Relaxed structures from a DFT study of these cases:
- a 2-atom Sn cluster on bare α-Al2O3(0001)
- a single Sn adatom on bare α-Al2O3(0001)
- a 3-atom Sn cluster on bare α-Al2O3(0001)
- a 4-atom Sn cluster on bare α-Al2O3(0001)
- a 5-atom Sn cluster on bare α-Al2O3(0001)
- a 6-atom Sn cluster on bare α-Al2O3(0001)

They can include metastable forms and reference structures, such as a clean host or a free molecule. Learned potentials proposed many of the starting structures, and made any amorphous part.

A slab (Al56O84Sn5), relaxed in r2SCAN+rVV10 with the first 35 atoms held:
145
Lattice="12.5758 0 0 -6.2879 10.891 0 0 0 25.3" pbc="T T F"
Al 0.001 0 2
Al 8.085 1.556 2
Al 3.594 3.112 2
Al -0.897 4.668 2
Al 7.187 6.224 2
Al 2.696 7.78 2
Al -1.796 9.336 2
O 11.002 0.59 2.137
O 1.299 1.069 2.137
O 3.871 1.453 2.137
O 6.511 2.146 2.137
O 9.383 2.625 2.137
O -0.621 3.009 2.137
O 2.019 3.702 2.137
O 4.892 4.181 2.137
O 7.464 4.565 2.137
O -2.472 5.258 2.137
O 0.401 5.737 2.137
O 2.972 6.121 2.137
O 5.612 6.814 2.137
O -4.091 7.293 2.137
O -1.519 7.677 2.137
O 1.121 8.369 2.137
O 3.994 8.848 2.137
O 6.565 9.233 2.137
O -3.37 9.925 2.137
O -0.498 10.404 2.137
O 2.074 10.789 2.137
Al 5.39 1.038 3.002
Al 0.899 2.593 3.002
Al 8.984 4.149 3.002
Al 4.492 5.705 3.002
Al 0.001 7.261 3.002
Al -4.49 8.817 3.002
Al 3.594 10.373 3.002
Al 2.698 0.519 3.283
Al 10.785 2.081 3.282
Al 6.287 3.634 3.287
Al 1.794 5.182 3.285
Al -2.693 6.742 3.285
Al 5.398 8.293 3.283
Al 0.889 9.855 3.273
O 4.286 0.07 4.264
O 6.81 0.565 4.286
O 9.582 0.934 4.281
O -0.232 1.598 4.3
O 2.291 2.118 4.28
O 5.108 2.495 4.289
O 7.867 3.184 4.281
O 10.382 3.667 4.284
O 0.605 4.032 4.279
O 3.38 4.739 4.29
O 5.891 5.241 4.292
O 8.696 5.597 4.282
O -1.112 6.278 4.278
O 1.399 6.773 4.275
O 4.201 7.179 4.307
O 6.968 7.843 4.281
O -3.093 8.338 4.266
O -0.278 8.711 4.266
O 2.49 9.39 4.278
O 4.992 9.904 4.285
O -4.772 10.268 4.271
Al -1.797 9.334 5.145
Al 8.076 1.592 5.176
Al 3.584 3.114 5.185
Al -0.897 4.661 5.186
Al 7.196 6.232 5.19
Al 2.665 7.754 5.174
Al -6.252 10.868 5.188
Al 3.587 10.375 5.464
Al 5.38 1.05 5.607
Al 0.891 2.593 5.596
Al 8.985 4.164 5.595
Al 4.505 5.712 5.603
Al -0.014 7.241 5.607
Al -4.474 8.812 5.616
O -1.518 7.897 6.43
O 1.326 8.254 6.435
O -3.166 9.835 6.433
O -0.665 10.308 6.428
O 8.408 0.062 6.516
O 1.09 0.966 6.481
O 3.863 1.672 6.456
O 6.711 2.01 6.493
O 9.19 2.534 6.48
O -0.62 3.207 6.491
O 2.186 3.593 6.49
O 4.714 4.089 6.492
O 7.475 4.767 6.498
O -2.292 5.147 6.485
O 0.222 5.619 6.461
O 2.991 6.359 6.492
O 5.789 6.719 6.509
O 8.305 7.18 6.464
O 6.576 9.451 6.457
O 11.065 0.433 6.559
O 3.8 8.876 6.589
Al 0.85 9.809 7.354
Al 2.727 0.501 7.47
Al 10.774 2.105 7.528
Al 6.283 3.622 7.508
Al 1.777 5.2 7.504
Al -2.669 6.764 7.476
Al 5.46 8.301 7.556
Al -1.78 9.338 7.704
Al 8.067 1.58 7.769
Al 3.608 3.095 7.766
Al -0.889 4.704 7.775
Al 7.215 6.242 7.779
Al 2.67 7.756 7.797
Al -6.229 10.867 7.809
Al 3.68 10.378 7.998
O -0.235 8.9 8.526
O 9.575 1.084 8.595
O -0.387 1.524 8.62
O 2.482 1.989 8.629
O 5.125 2.648 8.616
O -2.017 3.576 8.645
O 0.622 4.253 8.642
O 3.198 4.638 8.624
O 6.079 5.122 8.641
O 8.73 5.823 8.641
O -1.266 6.235 8.607
O 1.521 6.701 8.635
O 4.212 7.364 8.64
O -2.91 8.251 8.562
O 2.309 9.381 8.598
O 5.182 9.786 8.61
O -4.714 10.441 8.603
O -2.149 10.856 8.591
O 6.94 0.437 8.696
O 7.692 3.082 8.659
O 6.854 7.767 8.664
Al 0.91 2.595 8.769
Al 8.985 4.166 8.795
Al 4.5 5.704 8.784
Al -4.438 8.823 9.103
Al 5.334 1.046 9.216
Al -0.026 7.294 9.16
Sn 1.638 10.379 10.441
Sn -2.729 9.556 11.237
Sn -0.255 8.241 11.815
Sn 5.405 0.629 12.008
Sn -0.658 9.676 14.168

A slab (Al56O84Sn5), relaxed in PBEsol with the first 35 atoms held:
145
Lattice="12.5758 0 0 -6.2879 10.891 0 0 0 25.3" pbc="T T F"
Al 0.001 0 2
Al 8.085 1.556 2
Al 3.594 3.112 2
Al -0.897 4.668 2
Al 7.187 6.224 2
Al 2.696 7.78 2
Al -1.796 9.336 2
O 11.002 0.59 2.137
O 1.299 1.069 2.137
O 3.871 1.453 2.137
O 6.511 2.146 2.137
O 9.383 2.625 2.137
O -0.621 3.009 2.137
O 2.019 3.702 2.137
O 4.892 4.181 2.137
O 7.464 4.565 2.137
O -2.472 5.258 2.137
O 0.401 5.737 2.137
O 2.972 6.121 2.137
O 5.612 6.814 2.137
O -4.091 7.293 2.137
O -1.519 7.677 2.137
O 1.121 8.369 2.137
O 3.994 8.848 2.137
O 6.565 9.233 2.137
O -3.37 9.925 2.137
O -0.498 10.404 2.137
O 2.074 10.789 2.137
Al 5.39 1.038 3.002
Al 0.899 2.593 3.002
Al 8.984 4.149 3.002
Al 4.492 5.705 3.002
Al 0.001 7.261 3.002
Al -4.49 8.817 3.002
Al 3.594 10.373 3.002
Al 2.695 0.52 3.297
Al 10.781 2.069 3.296
Al 6.282 3.627 3.297
Al 1.801 5.185 3.298
Al -2.688 6.747 3.289
Al 5.388 8.304 3.297
Al 0.9 9.854 3.293
O 4.268 0.068 4.28
O 6.782 0.558 4.279
O 9.588 0.958 4.306
O -0.215 1.627 4.284
O 2.3 2.117 4.291
O 5.106 2.492 4.3
O 7.872 3.175 4.295
O 10.39 3.679 4.293
O 0.625 4.045 4.292
O 3.39 4.722 4.303
O 5.914 5.216 4.318
O 8.69 5.599 4.293
O -1.118 6.271 4.299
O 1.407 6.769 4.29
O 4.219 7.143 4.292
O 6.962 7.852 4.285
O -3.099 8.337 4.28
O -0.284 8.704 4.275
O 2.486 9.406 4.28
O 4.989 9.904 4.282
O -4.779 10.274 4.297
Al -1.797 9.338 5.149
Al 12.564 0.011 5.189
Al 8.054 1.542 5.195
Al 3.591 3.099 5.21
Al -0.864 4.654 5.204
Al 7.181 6.259 5.186
Al 2.711 7.783 5.174
Al 8.987 4.148 5.5
Al 5.378 1.04 5.631
Al 0.909 2.589 5.604
Al 4.498 5.682 5.617
Al 0.018 7.252 5.619
Al -4.509 8.847 5.622
Al 3.601 10.375 5.63
O -1.532 7.877 6.437
O 1.331 8.258 6.431
O 8.352 0.128 6.472
O 11.186 0.501 6.48
O 1.117 0.979 6.497
O 3.861 1.646 6.497
O 6.698 2.011 6.498
O -0.593 3.222 6.503
O 2.189 3.581 6.529
O 4.727 4.064 6.535
O -2.331 5.14 6.524
O 0.188 5.635 6.521
O 2.992 6.305 6.511
O 5.806 6.679 6.518
O 8.281 7.188 6.452
O 3.822 8.735 6.48
O 6.542 9.446 6.483
O -3.177 9.808 6.494
O -0.69 10.293 6.453
O 9.21 2.631 6.565
O 7.577 4.719 6.608
Al -2.708 6.781 7.334
Al 0.889 9.827 7.388
Al 2.701 0.496 7.5
Al 10.803 2.071 7.537
Al 1.796 5.197 7.542
Al 5.39 8.325 7.529
Al 6.265 3.551 7.593
Al -1.77 9.321 7.724
Al 8.047 1.504 7.825
Al 3.615 3.065 7.817
Al -0.867 4.693 7.835
Al 7.179 6.252 7.814
Al 2.693 7.772 7.756
Al 6.269 10.882 7.774
Al 8.954 4.08 8.114
O -0.242 8.879 8.512
O 9.612 1.117 8.605
O -2.034 3.597 8.623
O 8.777 5.79 8.598
O 1.56 6.695 8.644
O -2.953 8.168 8.607
O 2.304 9.334 8.574
O -4.772 10.466 8.598
O 6.931 0.373 8.711
O -0.4 1.518 8.672
O 2.492 1.958 8.683
Al 0.916 2.583 8.731
O 5.114 2.588 8.686
O 7.682 3.045 8.66
O 0.636 4.259 8.701
O 3.196 4.607 8.678
O 6.081 5.106 8.678
O 4.219 7.373 8.657
O 6.827 7.775 8.682
O 5.151 9.793 8.682
O -2.175 10.778 8.733
Al 4.49 5.698 8.755
O -1.253 6.266 8.752
Al 3.6 10.393 9.108
Al -4.503 8.874 9.155
Al 0.1 7.373 9.301
Al 5.377 0.998 9.356
Sn -2.665 6.58 10.421
Sn 1.37 10.192 10.731
Sn -2.651 9.816 11.023
Sn -0.343 8.184 12.053
Sn 5.484 0.588 12.272

A slab (Al56O84Sn5), relaxed in rev-vdW-DF2 with the first 35 atoms held:
145
Lattice="12.5758 0 0 -6.2879 10.891 0 0 0 25.3" pbc="T T F"
Al 0.001 0 2
Al 8.085 1.556 2
Al 3.594 3.112 2
Al -0.897 4.668 2
Al 7.187 6.224 2
Al 2.696 7.78 2
Al -1.796 9.336 2
O 11.002 0.59 2.137
O 1.299 1.069 2.137
O 3.871 1.453 2.137
O 6.511 2.146 2.137
O 9.383 2.625 2.137
O -0.621 3.009 2.137
O 2.019 3.702 2.137
O 4.892 4.181 2.137
O 7.464 4.565 2.137
O -2.472 5.258 2.137
O 0.401 5.737 2.137
O 2.972 6.121 2.137
O 5.612 6.814 2.137
O -4.091 7.293 2.137
O -1.519 7.677 2.137
O 1.121 8.369 2.137
O 3.994 8.848 2.137
O 6.565 9.233 2.137
O -3.37 9.925 2.137
O -0.498 10.404 2.137
O 2.074 10.789 2.137
Al 5.39 1.038 3.002
Al 0.899 2.593 3.002
Al 8.984 4.149 3.002
Al 4.492 5.705 3.002
Al 0.001 7.261 3.002
Al -4.49 8.817 3.002
Al 3.594 10.373 3.002
Al 2.695 0.521 3.305
Al 10.781 2.069 3.303
Al 6.282 3.627 3.305
Al 1.801 5.185 3.306
Al -2.688 6.748 3.296
Al 5.388 8.304 3.303
Al 0.9 9.853 3.301
O 4.268 0.065 4.29
O 6.784 0.556 4.289
O 9.588 0.958 4.317
O -0.217 1.628 4.293
O 2.301 2.118 4.3
O 5.106 2.491 4.309
O 7.87 3.174 4.307
O 10.388 3.679 4.303
O 0.624 4.047 4.302
O 3.389 4.724 4.311
O 5.915 5.215 4.327
O 8.688 5.6 4.304
O -1.118 6.27 4.31
O 1.406 6.77 4.3
O 4.219 7.146 4.301
O 6.962 7.852 4.293
O -3.096 8.336 4.29
O -0.284 8.706 4.286
O 2.486 9.404 4.291
O 4.991 9.904 4.292
O -4.778 10.273 4.305
Al 12.567 0.013 5.199
Al 8.053 1.54 5.208
Al 3.592 3.102 5.22
Al -0.866 4.653 5.215
Al 7.179 6.261 5.197
Al 2.71 7.781 5.189
Al -1.796 9.337 5.166
Al 8.985 4.148 5.519
Al 5.377 1.037 5.646
Al 0.911 2.591 5.627
Al 4.498 5.683 5.638
Al 0.019 7.252 5.634
Al -4.507 8.847 5.635
Al 3.601 10.375 5.645
O 8.351 0.125 6.493
O 11.187 0.502 6.499
O 1.119 0.974 6.509
O 3.858 1.643 6.516
O 6.695 2.009 6.518
O -0.599 3.224 6.518
O 2.195 3.588 6.542
O 4.729 4.061 6.547
O -2.331 5.144 6.543
O 0.192 5.635 6.542
O 2.988 6.309 6.525
O 5.809 6.682 6.533
O 8.283 7.188 6.471
O -1.53 7.875 6.461
O 1.327 8.26 6.454
O 3.824 8.736 6.501
O 6.545 9.442 6.5
O -3.178 9.805 6.515
O -0.687 10.293 6.477
O 9.209 2.633 6.588
O 7.57 4.717 6.631
Al -2.71 6.785 7.354
Al 0.888 9.823 7.421
Al 2.699 0.496 7.519
Al 5.391 8.323 7.546
Al 10.805 2.07 7.553
Al 6.259 3.552 7.608
Al 1.802 5.198 7.559
Al 8.046 1.496 7.849
Al 3.61 3.069 7.836
Al 7.172 6.252 7.834
Al 2.695 7.773 7.783
Al -1.771 9.32 7.759
Al 6.274 10.883 7.794
Al -0.863 4.69 7.852
Al 8.95 4.074 8.157
O -0.244 8.871 8.55
O 9.615 1.113 8.627
O 8.772 5.785 8.627
O -2.955 8.167 8.647
O 2.312 9.335 8.608
O -4.77 10.464 8.621
O 6.93 0.374 8.748
O -0.393 1.517 8.701
O 2.486 1.965 8.713
O 5.107 2.593 8.707
O 7.676 3.039 8.69
O -2.032 3.599 8.653
O 0.637 4.253 8.73
O 3.202 4.612 8.709
O 6.076 5.109 8.712
O 1.563 6.694 8.673
O 4.22 7.367 8.69
O 6.828 7.774 8.709
O 5.155 9.794 8.703
O -1.249 6.257 8.783
O -2.173 10.784 8.761
Al 0.914 2.582 8.861
Al 4.491 5.7 8.875
Al 3.608 10.394 9.149
Al -4.505 8.875 9.19
Al 0.103 7.366 9.336
Al 5.375 1.007 9.384
Sn -2.663 6.518 10.466
Sn 1.4 10.21 10.811
Sn -2.688 9.837 11.111
Sn -0.325 8.179 12.132
Sn 5.467 0.665 12.323

A slab (Al56O84Sn5), relaxed in PBEsol with the first 35 atoms held:
145
Lattice="12.5758 0 0 -6.2879 10.891 0 0 0 25.3" pbc="T T F"
Al 0.001 0 2
Al 8.085 1.556 2
Al 3.594 3.112 2
Al -0.897 4.668 2
Al 7.187 6.224 2
Al 2.696 7.78 2
Al -1.796 9.336 2
O 11.002 0.59 2.137
O 1.299 1.069 2.137
O 3.871 1.453 2.137
O 6.511 2.146 2.137
O 9.383 2.625 2.137
O -0.621 3.009 2.137
O 2.019 3.702 2.137
O 4.892 4.181 2.137
O 7.464 4.565 2.137
O -2.472 5.258 2.137
O 0.401 5.737 2.137
O 2.972 6.121 2.137
O 5.612 6.814 2.137
O -4.091 7.293 2.137
O -1.519 7.677 2.137
O 1.121 8.369 2.137
O 3.994 8.848 2.137
O 6.565 9.233 2.137
O -3.37 9.925 2.137
O -0.498 10.404 2.137
O 2.074 10.789 2.137
Al 5.39 1.038 3.002
Al 0.899 2.593 3.002
Al 8.984 4.149 3.002
Al 4.492 5.705 3.002
Al 0.001 7.261 3.002
Al -4.49 8.817 3.002
Al 3.594 10.373 3.002
Al 2.697 0.527 3.296
Al 10.78 2.077 3.296
Al 6.287 3.627 3.3
Al 1.797 5.188 3.299
Al -2.691 6.734 3.287
Al 5.383 8.3 3.295
Al 0.904 9.853 3.298
O 4.26 0.051 4.318
O 6.784 0.556 4.302
O 9.6 0.927 4.29
O -0.218 1.624 4.283
O 2.302 2.11 4.291
O 5.096 2.483 4.302
O 7.861 3.176 4.299
O 10.373 3.675 4.274
O 0.617 4.042 4.277
O 3.381 4.734 4.292
O 5.885 5.22 4.289
O 8.686 5.616 4.296
O -1.118 6.296 4.276
O 1.408 6.787 4.288
O 4.211 7.16 4.295
O 6.974 7.832 4.289
O -3.088 8.349 4.286
O -0.274 8.717 4.285
O 2.493 9.402 4.287
O 5.02 9.889 4.31
O -4.781 10.262 4.292
Al 0.005 0.038 5.2
Al 8.09 1.548 5.199
Al 3.582 3.116 5.202
Al -0.896 4.669 5.156
Al 7.162 6.199 5.188
Al 2.699 7.786 5.199
Al -1.762 9.322 5.19
Al -4.488 8.809 5.48
Al 5.38 1.044 5.616
Al 0.895 2.608 5.633
Al 8.978 4.136 5.623
Al 4.479 5.701 5.607
Al 0.022 7.258 5.625
Al 3.598 10.367 5.606
O 0.215 5.623 6.444
O 8.378 0.096 6.514
O 11.191 0.461 6.503
O 1.107 0.966 6.475
O 3.868 1.652 6.533
O 6.679 2.038 6.515
O 9.202 2.512 6.479
O -0.649 3.228 6.456
O 2.208 3.601 6.482
O 4.713 4.094 6.519
O 7.478 4.807 6.507
O -2.304 5.155 6.453
O 2.98 6.331 6.508
O 5.784 6.695 6.502
O 8.318 7.251 6.533
O -1.523 7.911 6.454
O 1.313 8.275 6.478
O 3.822 8.756 6.514
O -0.708 10.304 6.516
O 6.664 9.37 6.572
O -3.293 9.747 6.602
Al -2.635 6.721 7.393
Al 10.782 2.108 7.494
Al 6.303 3.635 7.533
Al 1.768 5.199 7.499
Al 0.896 9.828 7.533
Al 2.66 0.572 7.581
Al 5.369 8.278 7.554
Al -0.901 4.683 7.725
Al -0.002 0.055 7.83
Al 8.097 1.581 7.794
Al 3.563 3.126 7.805
Al 7.179 6.198 7.793
Al 2.657 7.77 7.803
Al -1.761 9.319 7.826
Al -4.532 8.882 8.029
O -0.401 1.58 8.633
O 7.723 3.119 8.648
O 0.606 4.251 8.592
O -1.3 6.232 8.553
O 1.526 6.673 8.642
O 6.846 7.75 8.631
O -2.983 8.196 8.63
O -4.772 10.485 8.645
O 6.972 0.447 8.657
O 9.62 1.169 8.664
O 2.43 2.045 8.702
O 5.105 2.716 8.673
O -2.017 3.602 8.66
O 3.16 4.645 8.674
O 6.073 5.117 8.692
O 8.735 5.795 8.71
O 4.201 7.367 8.678
O -0.271 8.86 8.674
O 2.286 9.3 8.678
O 5.173 9.788 8.653
Al 3.588 10.383 8.731
O -2.201 10.851 8.672
Al 5.389 1.046 8.755
Al 4.478 5.698 8.766
Al 0.866 2.635 9.124
Al -0.016 7.216 9.203
Al 9.001 4.108 9.266
Sn -3.546 7.113 10.506
Sn -0.826 3.674 11.144
Sn -0.784 6.496 11.812
Sn 9.195 4.395 12.059
Sn -1.732 5.405 14.166

A slab (Al56O84Sn5), relaxed in rev-vdW-DF2 with the first 35 atoms held:
145
Lattice="12.5758 0 0 -6.2879 10.891 0 0 0 25.3" pbc="T T F"
Al 0.001 0 2
Al 8.085 1.556 2
Al 3.594 3.112 2
Al -0.897 4.668 2
Al 7.187 6.224 2
Al 2.696 7.78 2
Al -1.796 9.336 2
O 11.002 0.59 2.137
O 1.299 1.069 2.137
O 3.871 1.453 2.137
O 6.511 2.146 2.137
O 9.383 2.625 2.137
O -0.621 3.009 2.137
O 2.019 3.702 2.137
O 4.892 4.181 2.137
O 7.464 4.565 2.137
O -2.472 5.258 2.137
O 0.401 5.737 2.137
O 2.972 6.121 2.137
O 5.612 6.814 2.137
O -4.091 7.293 2.137
O -1.519 7.677 2.137
O 1.121 8.369 2.137
O 3.994 8.848 2.137
O 6.565 9.233 2.137
O -3.37 9.925 2.137
O -0.498 10.404 2.137
O 2.074 10.789 2.137
Al 5.39 1.038 3.002
Al 0.899 2.593 3.002
Al 8.984 4.149 3.002
Al 4.492 5.705 3.002
Al 0.001 7.261 3.002
Al -4.49 8.817 3.002
Al 3.594 10.373 3.002
Al 2.697 0.528 3.304
Al 10.779 2.077 3.304
Al 6.287 3.627 3.308
Al 1.798 5.187 3.307
Al -2.691 6.734 3.295
Al 5.383 8.3 3.303
Al 0.904 9.854 3.305
O 4.257 0.05 4.327
O 6.784 0.555 4.309
O 9.599 0.928 4.3
O -0.219 1.625 4.291
O 2.302 2.111 4.299
O 5.096 2.483 4.31
O 7.862 3.176 4.309
O 10.375 3.675 4.285
O 0.615 4.044 4.287
O 3.38 4.732 4.301
O 5.887 5.218 4.299
O 8.686 5.617 4.306
O -1.119 6.295 4.286
O 1.409 6.787 4.298
O 4.211 7.159 4.303
O 6.974 7.833 4.3
O -3.087 8.349 4.298
O -0.274 8.717 4.294
O 2.492 9.4 4.298
O 5.021 9.888 4.32
O -4.782 10.264 4.304
Al 0.003 0.041 5.212
Al 8.088 1.547 5.21
Al 3.583 3.115 5.214
Al -0.897 4.669 5.171
Al 7.162 6.2 5.2
Al 2.701 7.784 5.211
Al -1.759 9.322 5.202
Al -4.489 8.81 5.498
Al 5.38 1.044 5.637
Al 0.896 2.61 5.646
Al 8.978 4.135 5.638
Al 4.478 5.699 5.629
Al 0.023 7.258 5.64
Al 3.597 10.367 5.629
O 8.37 0.097 6.529
O 11.194 0.464 6.518
O 1.109 0.97 6.493
O 3.864 1.653 6.546
O 6.681 2.041 6.529
O 9.205 2.512 6.5
O -0.647 3.228 6.476
O 2.207 3.605 6.502
O 4.715 4.087 6.535
O 7.478 4.804 6.529
O -2.307 5.157 6.476
O 0.214 5.626 6.467
O 2.975 6.33 6.524
O 5.787 6.696 6.517
O -1.524 7.909 6.475
O 1.311 8.277 6.5
O 3.823 8.749 6.529
O -0.708 10.301 6.532
O 8.322 7.249 6.553
O 6.662 9.37 6.594
O -3.295 9.752 6.626
Al -2.633 6.721 7.417
Al 10.782 2.107 7.514
Al 6.301 3.631 7.549
Al 1.769 5.198 7.521
Al 0.896 9.832 7.55
Al 2.663 0.577 7.596
Al 5.364 8.278 7.568
Al -0.008 0.06 7.85
Al 8.094 1.578 7.814
Al 3.568 3.128 7.825
Al -0.902 4.682 7.755
Al 7.177 6.197 7.814
Al 2.658 7.769 7.823
Al -1.759 9.323 7.848
Al -4.533 8.889 8.064
O 0.607 4.247 8.622
O -1.297 6.233 8.587
O 6.968 0.45 8.69
O 9.616 1.163 8.695
O -0.399 1.585 8.658
O 2.435 2.048 8.725
O 5.105 2.709 8.703
O 7.72 3.116 8.672
O -2.025 3.602 8.687
O 3.169 4.646 8.705
O 6.067 5.12 8.722
O 1.527 6.675 8.67
O 4.2 7.364 8.71
O 6.844 7.752 8.655
O -2.985 8.203 8.661
O -0.271 8.862 8.701
O 2.291 9.302 8.706
O 5.167 9.792 8.683
O -4.776 10.492 8.671
O -2.196 10.855 8.705
O 8.727 5.796 8.751
Al 5.39 1.046 8.871
Al 4.478 5.701 8.88
Al 3.588 10.383 8.852
Al 0.873 2.632 9.164
Al -0.014 7.22 9.237
Al 8.994 4.106 9.298
Sn -3.582 7.139 10.56
Sn -0.822 3.615 11.229
Sn -0.752 6.481 11.872
Sn 9.171 4.339 12.123
Sn -1.79 5.477 14.257

A slab (Al56O84Sn6), relaxed in r2SCAN+rVV10 with the first 35 atoms held:
146
Lattice="12.5758 0 0 -6.2879 10.891 0 0 0 25.3" pbc="T T F"
Al 0.001 0 2
Al 8.085 1.556 2
Al 3.594 3.112 2
Al -0.897 4.668 2
Al 7.187 6.224 2
Al 2.696 7.78 2
Al -1.796 9.336 2
O 11.002 0.59 2.137
O 1.299 1.069 2.137
O 3.871 1.453 2.137
O 6.511 2.146 2.137
O 9.383 2.625 2.137
O -0.621 3.009 2.137
O 2.019 3.702 2.137
O 4.892 4.181 2.137
O 7.464 4.565 2.137
O -2.472 5.258 2.137
O 0.401 5.737 2.137
O 2.972 6.121 2.137
O 5.612 6.814 2.137
O -4.091 7.293 2.137
O -1.519 7.677 2.137
O 1.121 8.369 2.137
O 3.994 8.848 2.137
O 6.565 9.233 2.137
O -3.37 9.925 2.137
O -0.498 10.404 2.137
O 2.074 10.789 2.137
Al 5.39 1.038 3.002
Al 0.899 2.593 3.002
Al 8.984 4.149 3.002
Al 4.492 5.705 3.002
Al 0.001 7.261 3.002
Al -4.49 8.817 3.002
Al 3.594 10.373 3.002
Al 2.684 0.518 3.277
Al 10.784 2.074 3.283
Al 6.294 3.64 3.28
Al 1.795 5.191 3.281
Al -2.697 6.738 3.283
Al 5.393 8.299 3.286
Al 0.904 9.845 3.275
O 4.289 0.055 4.275
O 6.794 0.571 4.286
O 9.601 0.934 4.278
O -0.203 1.619 4.272
O 2.327 2.116 4.296
O 5.095 2.488 4.286
O 7.853 3.153 4.304
O 10.379 3.667 4.287
O 0.615 4.038 4.277
O 3.377 4.737 4.275
O 5.894 5.226 4.283
O 8.688 5.585 4.278
O -1.116 6.293 4.282
O 1.399 6.794 4.273
O 4.207 7.156 4.272
O 6.97 7.838 4.281
O -3.099 8.329 4.27
O -0.296 8.737 4.291
O 2.479 9.406 4.272
O 4.992 9.899 4.272
O -4.774 10.271 4.276
Al 8.126 1.539 5.186
Al 3.592 3.156 5.187
Al -0.898 4.668 5.184
Al 7.19 6.223 5.192
Al 2.701 7.788 5.16
Al -1.836 9.303 5.161
Al 6.285 10.888 5.175
Al 5.39 1.033 5.451
Al 0.894 2.596 5.58
Al 8.978 4.154 5.6
Al 4.5 5.726 5.591
Al 0.002 7.257 5.615
Al -4.512 8.806 5.625
Al 3.616 10.364 5.615
O 0.218 5.618 6.438
O 1.297 8.292 6.44
O 6.548 9.455 6.446
O -3.169 9.823 6.438
O 8.359 0.117 6.466
O 11.189 0.495 6.459
O 1.122 0.984 6.467
O 3.962 1.588 6.546
O 9.17 2.515 6.493
O -0.607 3.207 6.486
O 2.21 3.567 6.493
O 4.697 4.095 6.472
O 7.468 4.76 6.499
O -2.302 5.15 6.483
O 2.979 6.332 6.461
O 5.786 6.707 6.492
O 8.31 7.174 6.459
O -1.496 7.936 6.478
O 3.809 8.737 6.461
O 6.587 1.968 6.578
O -0.678 10.413 6.576
Al 2.635 0.469 7.442
Al 0.947 9.828 7.421
Al 10.789 2.051 7.494
Al 6.283 3.679 7.54
Al 1.775 5.229 7.479
Al -2.692 6.765 7.515
Al 5.406 8.322 7.507
Al 2.695 7.784 7.726
Al 8.128 1.533 7.814
Al 3.584 3.155 7.8
Al -0.899 4.707 7.761
Al 7.205 6.28 7.783
Al -1.833 9.292 7.769
Al 6.282 10.859 7.765
Al 5.384 1.09 7.946
O 1.532 6.715 8.544
O 4.115 0.007 8.615
O 6.897 0.422 8.619
O -0.392 1.506 8.631
O 2.465 1.99 8.624
O 5.11 2.683 8.586
O 7.698 3.071 8.638
O -2.012 3.56 8.618
O 0.625 4.266 8.62
O 3.186 4.674 8.642
O 8.715 5.812 8.646
O -1.261 6.249 8.591
O 4.197 7.385 8.642
O 6.818 7.8 8.616
O -2.967 8.25 8.618
O 2.318 9.327 8.598
O 5.141 9.796 8.619
O -4.752 10.427 8.568
O 9.621 1.089 8.651
Al 0.882 2.603 8.737
O 6.072 5.152 8.651
O -0.27 8.93 8.701
Al 8.991 4.154 8.789
Al 4.493 5.734 8.814
Al 0.028 7.21 9.247
Al 3.622 10.359 9.156
Al -4.503 8.828 9.252
Sn 0.057 10.231 10.566
Sn 3.693 0.59 10.783
Sn 2.463 8.975 11.291
Sn -2.179 8.459 11.783
Sn 0.392 7.103 12.015
Sn -4.626 9.534 11.992
